Cs3TaO2S2 (Imm2)

This crystal was derived from Cs3VO2S2 (Imm2; itself a constructed crystal) by replacing V by Ta.

Method
PBEsol: plane-wave DFT, gave the structure
HSE06: hybrid DFT, at the PBEsol geometry
PET-OMat-S: machine-learned potential, relaxed for itself

Computing times, on virtual CPUs of a shared AMD EPYC server
Method | k-points | One run
PBEsol | 5×5×5 | 46 s on 1 CPU
r2SCAN | 5×5×5 | 41 s on 1 CPU
HSE06 | 3×3×3 | 62 s on 1 CPU
PBE0-1/3 | 3×3×3 | 79 s on 1 CPU
PET-OMat-S | n/a | under 1 s on 1 CPU
One run is the wall time to compute the 8-atom cell from scratch, at fixed geometry with those k-points, plus any analysis of its bands, orbitals and charges, which differs between methods.

The formation energy's elemental references include the S8 molecule.

Structure
data_Cs3TaO2S2
_symmetry_space_group_name_H-M 'Imm2'
_symmetry_Int_Tables_number 44
_cell_length_a 6.616
_cell_length_b 10.87
_cell_length_c 7.936
_cell_angle_alpha 90
_cell_angle_beta 90
_cell_angle_gamma 90
loop_
_atom_site_label
_atom_site_fract_x
_atom_site_fract_y
_atom_site_fract_z
O1 0.2722 0 0.7268
S1 0 0.3219 0.9378
Ta1 0 0.5 0.0991
Cs1 0 0 0.003
Cs2 0 0.2015 0.5562

Ta has 2 O at 1.82 and 2 S at 2.32 Å.

Stability
At 0 K, PBEsol finds almost no stiffness against one strain.

Properties
Band gap (eV): PBEsol gives 3.02, HSE06 gives 4.02
Formation energy (eV/atom): PBEsol gives −1.788
Volume per atom (Å³): PBEsol gives 35.67, PET-OMat-S gives 38.23
Mean static permittivity: PBEsol gives 6.7
Bulk modulus (GPa): PET-OMat-S gives 11
Harmonic-mean electron mass (m_e): PBEsol gives 0.546

In PBEsol the gap is nearly direct; the valence edge is mainly S p; the conduction edge is mainly Cs s. PBE0-1/3 typically makes a semiconductor's gap 1.1 eV too wide. The hybrid PBE0-1/3 in a DFT program disagrees on the band gap, giving 5.32 eV.